Relaxed structures: F-43m CdTe(110) on F-43m AgI(110)

1 cell of CdTe(110) on 1 of AgI(110), with [1-10] along [1-10]; the film is strained by −0.2% and −0.2% in the plane and +0.4% along its normal. The learned potential PET-MAD placed the film on the substrate, for up to three pairs of terminations. DFT then relaxed up to 6 Å on each side of the interface, with the rest of the substrate held and the rest of the film rigid, and the same atoms of each slab alone.

The interface (8 Ag, 10 Cd, 8 I and 10 Te atoms), relaxed in r2SCAN+rVV10:
36
Lattice="4.6049 0 0 0 6.5123 0 0 0 53.76" pbc="T T F"
I 4.21 1.716 7.099
Ag 1.869 2.559 8.43
Ag 0.273 0.201 9.326
I 2.484 5.031 9.607
I 0 1.628 11.805
Ag 2.302 3.256 11.805
Ag 0 0 14.108
I 2.302 4.884 14.108
I 0 1.628 16.41
Ag 2.302 3.256 16.41
Ag 0 0 18.713
I 2.302 4.884 18.713
I 4.547 1.655 21.002
Ag 2.243 3.29 21.061
I 2.198 5.031 23.299
Ag 4.491 0.213 23.467
Te 4.499 1.913 25.579
Cd 2.2 3.466 25.803
Cd 4.479 0.385 27.929
Te 2.178 5.258 27.946
Te 4.468 1.99 30.25
Cd 2.165 3.628 30.251
Cd 4.468 0.371 32.568
Te 2.166 5.246 32.567
Te 4.468 1.99 34.884
Cd 2.165 3.628 34.884
Cd 4.468 0.371 37.201
Te 2.166 5.246 37.2
Te 4.468 1.99 39.517
Cd 2.165 3.628 39.517
Cd 4.468 0.371 41.834
Te 2.166 5.246 41.833
Te 4.466 2.044 44.102
Cd 2.165 3.697 44.231
Cd 4.468 6.411 45.853
Te 2.166 5.095 46.661

The strained slab of F-43m CdTe(110) alone (10 Cd and 10 Te atoms), relaxed in r2SCAN+rVV10:
20
Lattice="4.6049 0 0 0 6.5123 0 0 0 34.56" pbc="T T F"
Te 4.472 1.837 6.663
Cd 2.17 3.154 7.469
Cd 4.47 0.439 9.091
Te 2.166 5.3 9.221
Te 4.468 1.99 11.487
Cd 2.165 3.628 11.488
Cd 4.468 0.371 13.804
Te 2.166 5.246 13.804
Te 4.468 1.99 16.12
Cd 2.165 3.628 16.121
Cd 4.468 0.371 18.438
Te 2.166 5.246 18.437
Te 4.468 1.99 20.753
Cd 2.165 3.628 20.754
Cd 4.468 0.371 23.071
Te 2.166 5.246 23.07
Te 4.466 2.044 25.338
Cd 2.165 3.697 25.468
Cd 4.468 6.411 27.09
Te 2.166 5.095 27.897
